Relaxed crystal structures

InGeF6 (R-3), relaxed in r2SCAN+rVV10:
{"group": "R-3", "cell": {"a": 5.086, "c": 14.359}, "sites": [["In", "3a", 0, 0, 0], ["Ge", "3b", 0, 0, 0.5], ["F", "18f", 0.346, 0.3831, 0.0934]]}

Ca3GeCl3 (Pm-3m), relaxed in r2SCAN+rVV10:
{"group": "Pm-3m", "cell": {"a": 5.748}, "sites": [["Ge", "1a", 0, 0, 0], ["Ca", "3d", 0.5, 0, 0], ["Cl", "3c", 0, 0.5, 0.5]]}

Ca3GeCl3 (Pm-3m), relaxed in PBEsol:
{"group": "Pm-3m", "cell": {"a": 5.715}, "sites": [["Ge", "1a", 0, 0, 0], ["Ca", "3d", 0.5, 0, 0], ["Cl", "3c", 0, 0.5, 0.5]]}

Ba2BiGeO6 (Fm-3m), relaxed in r2SCAN+rVV10:
{"group": "Fm-3m", "cell": {"a": 8.241}, "sites": [["Ge", "4a", 0, 0, 0], ["Bi", "4b", 0.5, 0.5, 0.5], ["Ba", "8c", 0.25, 0.25, 0.25], ["O", "24e", 0.233, 0, 0]]}

Sr2GaGeO6 (Fm-3m), relaxed in r2SCAN+rVV10:
{"group": "Fm-3m", "cell": {"a": 7.689}, "sites": [["Ge", "4a", 0, 0, 0], ["Ga", "4b", 0.5, 0.5, 0.5], ["Sr", "8c", 0.25, 0.25, 0.25], ["O", "24e", 0.2448, 0, 0]]}

SrCaAlGeO6 (F-43m), relaxed in r2SCAN+rVV10:
{"group": "F-43m", "cell": {"a": 7.511}, "sites": [["Ge", "4a", 0, 0, 0], ["Al", "4b", 0.5, 0.5, 0.5], ["Sr", "4c", 0.25, 0.25, 0.25], ["Ca", "4d", 0.75, 0.75, 0.75], ["O", "24f", 0.2493, 0, 0]]}

Ca2AlGeO6 (Fm-3m), relaxed in r2SCAN+rVV10:
{"group": "Fm-3m", "cell": {"a": 7.433}, "sites": [["Ge", "4a", 0, 0, 0], ["Al", "4b", 0.5, 0.5, 0.5], ["Ca", "8c", 0.25, 0.25, 0.25], ["O", "24e", 0.2496, 0, 0]]}

Ca2AlGeO6 (P21/c), relaxed in r2SCAN+rVV10:
{"group": "P2_1/n", "cell": {"a": 5.261, "b": 5.251, "c": 7.427, "beta": 90}, "sites": [["Ge", "2a", 0, 0, 0], ["Al", "2d", 0, 0, 0.5], ["Ca", "4e", 0.5021, 0.9864, 0.25], ["O", "4e", 0.0447, 0.0042, 0.2494], ["O", "4e", 0.7299, 0.2289, 0.0228], ["O", "4e", 0.2283, 0.27, 0.9771]]}

SrCa3Al2Ge2O12 (P-4m2), relaxed in r2SCAN+rVV10:
{"group": "P-4m2", "cell": {"a": 5.284, "c": 7.469}, "sites": [["Sr", "1a", 0, 0, 0], ["Ca", "1b", 0.5, 0.5, 0], ["Ca", "1c", 0.5, 0.5, 0.5], ["Ca", "1d", 0, 0, 0.5], ["Ge", "2g", 0, 0.5, 0.2514], ["Al", "2g", 0, 0.5, 0.7484], ["O", "2g", 0, 0.5, 0.0007], ["O", "2g", 0, 0.5, 0.4996], ["O", "8l", 0.2512, 0.2524, 0.2536]]}

SrCa3Al2Ge2O12 (R3m), relaxed in r2SCAN+rVV10:
{"group": "R3m", "cell": {"a": 5.286, "c": 25.877}, "sites": [["Sr", "3a", 0, 0, 0], ["Ca", "3a", 0, 0, 0.2492], ["Ca", "3a", 0, 0, 0.5], ["Ca", "3a", 0, 0, 0.7508], ["Al", "3a", 0, 0, 0.1253], ["Al", "3a", 0, 0, 0.6247], ["Ge", "3a", 0, 0, 0.3753], ["Ge", "3a", 0, 0, 0.8747], ["O", "9b", 0.4996, 0.5004, 0.0001], ["O", "9b", 0.499, 0.501, 0.2488], ["O", "9b", 0.4996, 0.5004, 0.5], ["O", "9b", 0.5018, 0.4982, 0.751]]}

Ca2AlGeO6 (P1), relaxed in r2SCAN+rVV10:
{"group": "P1", "cell": {"a": 5.345, "b": 5.296, "c": 9.341, "alpha": 73.95, "beta": 88.75, "gamma": 119.94}, "sites": [["Ca", "1a", 0, 0, 0], ["Ca", "1a", 0.3045, 0.4703, 0.2961], ["Ca", "1a", 0.8053, 0.5219, 0.7196], ["Ca", "1a", 0.5572, -0.009, 0.4948], ["Ge", "1a", 0.6964, 0.2496, 0.159], ["Ge", "1a", 0.4209, 0.7784, 0.8382], ["Al", "1a", 0.9379, 0.7481, 0.3847], ["Al", "1a", 0.1753, 0.2558, 0.6203], ["O", "1a", 0.106, -0.0159, 0.5142], ["O", "1a", 0.5564, 0.5355, 0.5023], ["O", "1a", 1.0005, 0.4393, 0.4939], ["O", "1a", 0.7914, 0.5578, 0.2282], ["O", "1a", 0.3333, 0.964, 0.2561], ["O", "1a", 0.8766, 1.0671, 0.2606], ["O", "1a", 0.2594, 0.5461, 0.7267], ["O", "1a", 0.7996, -0.0271, 0.7611], ["O", "1a", 0.3223, 0.0596, 0.7867], ["O", "1a", 0.4339, 0.7353, 0.0391], ["O", "1a", 0.859, 0.3645, 0.9721], ["O", "1a", 0.4335, 0.4633, 1.0103]]}

SrPbAlGeO6 (F-43m), relaxed in r2SCAN+rVV10:
{"group": "F-43m", "cell": {"a": 7.568}, "sites": [["Ge", "4a", 0, 0, 0], ["Al", "4b", 0.5, 0.5, 0.5], ["Sr", "4c", 0.25, 0.25, 0.25], ["Pb", "4d", 0.75, 0.75, 0.75], ["O", "24f", 0.249, 0, 0]]}

Mg3GeBr3 (Pm-3m), relaxed in PBEsol:
{"group": "Pm-3m", "cell": {"a": 5.52}, "sites": [["Ge", "1a", 0, 0, 0], ["Mg", "3d", 0.5, 0, 0], ["Br", "3c", 0, 0.5, 0.5]]}

SrCa3Al2Ge2O12 (Pm), relaxed in r2SCAN+rVV10:
{"group": "Pm", "cell": {"a": 5.293, "b": 5.283, "c": 7.463, "beta": 90.01}, "sites": [["Sr", "1a", 0.0005, 0, 0.0001], ["Ca", "1b", 0.4988, 0.5, 0.0001], ["Ca", "1b", 0.4986, 0.5, 0.5], ["Ca", "1a", 0, 0, 0.5], ["Ge", "1b", -0.0004, 0.5, 0.2514], ["Ge", "1a", 0.5005, 0, 0.7483], ["Al", "1b", -0.0003, 0.5, 0.7486], ["Al", "1a", 0.5003, 0, 0.252], ["O", "1b", 0.9699, 0.5, 0.001], ["O", "1b", 0.0302, 0.5, 0.4996], ["O", "1a", 0.5196, 0, 0.9993], ["O", "1a", 0.468, 0, 0.5006], ["O", "2c", 0.2532, 0.2542, 0.2399], ["O", "2c", 0.7509, 0.2507, 0.268], ["O", "2c", 0.2544, 0.2531, 0.7602], ["O", "2c", 0.7494, 0.2496, 0.7323]]}
